Relaxed structures: Fm-3m Pd(100) on Pm-3m LaZn(100)

9 cells of Pd(100) on 5 of LaZn(100), with [01-1] along [012]; the film is strained by +1.1% and +1.1% in the plane and −1.6% along its normal. The learned potential PET-MAD placed the film on the substrate, for up to three pairs of terminations. DFT then relaxed up to 6 Å on each side of the interface, with the rest of the substrate held and the rest of the film rigid, and the same atoms of each slab alone.

The interface (La20Pd54Zn20), relaxed in r2SCAN+rVV10:
94
Lattice="3.7364 7.4728 0 -7.4728 3.7364 0 0 0 38.4" pbc="T T F"
La -3.738 3.726 7.432
La -0.001 3.726 7.432
La -3.738 7.463 7.432
La -0.001 7.463 7.432
La -3.738 11.199 7.432
Zn -1.865 1.863 9.058
Zn -5.602 5.599 9.058
Zn -1.865 5.599 9.058
Zn 1.871 5.599 9.058
Zn -1.865 9.336 9.058
La -3.738 3.735 11.011
La -0.001 3.735 11.011
La -3.738 7.472 11.011
La -0.001 7.472 11.011
La 3.735 7.472 11.011
Zn -1.868 1.868 12.804
Zn -5.605 5.605 12.804
Zn -1.868 5.605 12.804
Zn 1.868 5.605 12.804
Zn -1.868 9.341 12.804
La 0 0 14.672
La -3.736 3.736 14.672
La 0 3.736 14.672
La -3.736 7.473 14.672
La 0 7.473 14.672
Zn -1.76 1.974 16.492
Zn -1.952 5.493 16.493
Zn 1.972 5.512 16.494
Zn -1.982 9.439 16.491
Zn -5.632 5.602 16.726
La -0.004 7.482 17.622
La -3.458 4.069 18.722
La -4.083 7.765 18.746
La -0.328 3.389 18.777
La -3.402 10.895 18.754
Zn 0.973 5.812 19.876
Zn -1.662 6.481 19.873
Zn 1.649 8.431 19.894
Zn -0.977 9.124 19.892
Zn -5.613 5.597 19.99
Pd -0.134 1.524 21.382
Pd -2.717 2.711 21.409
Pd -5.28 3.602 21.379
Pd 1.528 3.858 21.375
Pd -1.033 4.76 21.427
Pd -3.614 5.925 21.372
Pd 2.702 6.436 21.422
Pd -2.723 8.487 21.412
Pd -0.013 7.459 21.523
Pd -5.611 5.598 23.342
Pd 0.688 5.599 23.412
Pd -1.877 6.771 23.411
Pd 1.856 8.163 23.407
Pd -0.703 9.332 23.406
Pd -0.617 3.132 23.475
Pd -3.135 4.323 23.472
Pd -4.34 8.075 23.473
Pd -3.149 10.592 23.474
Pd -0.008 7.466 25.337
Pd -0.004 1.258 25.356
Pd -2.518 2.478 25.364
Pd -5.009 3.733 25.356
Pd 1.258 3.725 25.357
Pd -1.235 4.98 25.364
Pd -3.749 6.2 25.357
Pd 2.477 6.239 25.364
Pd -2.493 8.693 25.364
Pd -0.631 3.106 27.255
Pd -3.122 4.352 27.255
Pd -5.613 5.597 27.255
Pd 0.615 5.597 27.255
Pd -1.876 6.843 27.255
Pd -4.367 8.088 27.255
Pd 1.86 8.088 27.255
Pd -0.631 9.334 27.255
Pd -3.122 10.579 27.255
Pd -0.008 1.238 29.151
Pd -2.499 2.483 29.151
Pd -4.99 3.729 29.151
Pd 1.238 3.729 29.151
Pd -1.253 4.974 29.151
Pd -3.744 6.22 29.151
Pd 2.483 6.22 29.151
Pd -0.008 7.465 29.151
Pd -2.499 8.711 29.151
Pd -0.63 3.106 31.036
Pd -3.121 4.351 31.036
Pd -5.612 5.597 31.036
Pd 0.616 5.597 31.036
Pd -1.875 6.842 31.036
Pd -4.366 8.088 31.036
Pd 1.861 8.088 31.036
Pd -0.63 9.333 31.036
Pd -3.121 10.579 31.036

The strained slab of Fm-3m Pd(100) alone (Pd54), relaxed in r2SCAN+rVV10:
54
Lattice="3.7364 7.4728 0 -7.4728 3.7364 0 0 0 23.04" pbc="T T F"
Pd -0.014 1.235 6.779
Pd -2.505 2.48 6.779
Pd -4.995 3.727 6.78
Pd 1.233 3.725 6.779
Pd -1.259 4.971 6.779
Pd -3.75 6.217 6.78
Pd 2.479 6.216 6.779
Pd -0.012 7.461 6.779
Pd -2.502 8.707 6.779
Pd -0.638 3.102 8.677
Pd -3.128 4.349 8.677
Pd -5.62 5.594 8.677
Pd 0.61 5.593 8.676
Pd -1.881 6.838 8.677
Pd -4.372 8.084 8.677
Pd 1.854 8.084 8.677
Pd -0.637 9.33 8.677
Pd -3.127 10.576 8.677
Pd -0.016 1.234 10.572
Pd -2.507 2.479 10.571
Pd -4.997 3.726 10.571
Pd 1.231 3.725 10.571
Pd -1.26 4.97 10.571
Pd -3.751 6.216 10.571
Pd 2.477 6.215 10.571
Pd -0.014 7.461 10.571
Pd -2.505 8.707 10.571
Pd -0.638 3.102 12.469
Pd -3.129 4.347 12.469
Pd -5.62 5.593 12.469
Pd 0.608 5.593 12.469
Pd -1.883 6.838 12.469
Pd -4.374 8.084 12.469
Pd 1.853 8.084 12.469
Pd -0.638 9.329 12.469
Pd -3.129 10.575 12.469
Pd -0.014 1.234 14.366
Pd -2.506 2.479 14.366
Pd -4.996 3.724 14.366
Pd 1.231 3.724 14.366
Pd -1.26 4.97 14.366
Pd -3.751 6.215 14.366
Pd 2.476 6.215 14.366
Pd -0.014 7.461 14.366
Pd -2.506 8.706 14.366
Pd -0.636 3.101 16.251
Pd -3.127 4.347 16.251
Pd -5.618 5.592 16.251
Pd 0.609 5.592 16.251
Pd -1.882 6.838 16.251
Pd -4.373 8.083 16.251
Pd 1.854 8.083 16.251
Pd -0.636 9.329 16.251
Pd -3.127 10.574 16.251

The interface (La20Pd54Zn20), relaxed in r2SCAN+rVV10:
94
Lattice="3.7364 7.4728 0 -7.4728 3.7364 0 0 0 38.4" pbc="T T F"
Zn -1.862 1.861 6.91
Zn -5.598 5.598 6.91
Zn -1.862 5.598 6.91
Zn 1.875 5.598 6.91
Zn -1.862 9.334 6.91
La -3.733 3.729 8.575
La 0.003 3.729 8.575
La -3.733 7.466 8.575
La 0.003 7.466 8.575
La -3.733 11.202 8.575
Zn -1.861 1.869 10.435
Zn -5.597 5.605 10.435
Zn -1.861 5.605 10.435
Zn 1.876 5.605 10.435
Zn -1.861 9.342 10.435
La 0 0 12.302
La -3.736 3.736 12.302
La 0 3.736 12.302
La -3.736 7.473 12.302
La 0 7.473 12.302
Zn -1.868 1.868 14.17
Zn -5.605 5.605 14.17
Zn -1.868 5.605 14.17
Zn 1.868 5.605 14.17
Zn -1.868 9.341 14.17
La 0 0.013 16.019
La -3.742 3.736 15.994
La -0.001 3.728 16.031
La -3.733 7.471 16.035
La -0.01 7.475 16.021
Zn -1.913 1.88 17.737
Zn -5.562 5.601 17.749
Zn -1.885 5.565 17.739
Zn 1.873 5.62 17.74
Zn -1.874 9.391 17.741
La -3.728 3.725 19.715
La -0.103 0.14 19.798
La 0.108 3.675 19.805
La -0.115 7.381 19.798
La -3.652 7.598 19.817
Pd -1.307 2.592 21.791
Pd -6.186 5.096 21.776
Pd -2.486 6.287 21.81
Pd -1.26 8.881 21.759
Pd -0.014 5.18 21.94
Pd 1.323 7.592 21.937
Pd -5.096 7.585 21.959
Pd -3.749 9.969 21.954
Pd -3.751 3.856 22.171
Pd -0.597 0.756 23.864
Pd -3.108 1.944 23.911
Pd -5.653 3.202 23.913
Pd 0.568 3.196 23.871
Pd -1.843 4.491 23.916
Pd 1.85 5.719 23.916
Pd -4.397 5.753 23.919
Pd -0.656 7.004 23.866
Pd -3.098 8.168 23.871
Pd -1.258 2.605 25.828
Pd -3.749 3.848 25.812
Pd -6.245 5.089 25.83
Pd -0.011 5.102 25.819
Pd -2.507 6.343 25.828
Pd -5.004 7.589 25.819
Pd 1.239 7.582 25.819
Pd -1.256 8.829 25.829
Pd -3.755 10.068 25.818
Pd -0.637 0.735 27.721
Pd -3.128 1.981 27.721
Pd -5.619 3.226 27.721
Pd 0.609 3.226 27.721
Pd -1.882 4.471 27.721
Pd -4.373 5.717 27.721
Pd 1.854 5.717 27.721
Pd -0.637 6.962 27.721
Pd -3.128 8.208 27.721
Pd -1.259 2.603 29.618
Pd -3.75 3.849 29.618
Pd -6.241 5.094 29.618
Pd -0.014 5.094 29.618
Pd -2.505 6.34 29.618
Pd -4.996 7.585 29.618
Pd 1.232 7.585 29.618
Pd -1.259 8.831 29.618
Pd -3.75 10.076 29.618
Pd -0.636 0.735 31.503
Pd -3.127 1.98 31.503
Pd -5.618 3.226 31.503
Pd 0.61 3.226 31.503
Pd -1.881 4.471 31.503
Pd -4.372 5.716 31.503
Pd 1.855 5.716 31.503
Pd -0.636 6.962 31.503
Pd -3.127 8.207 31.503
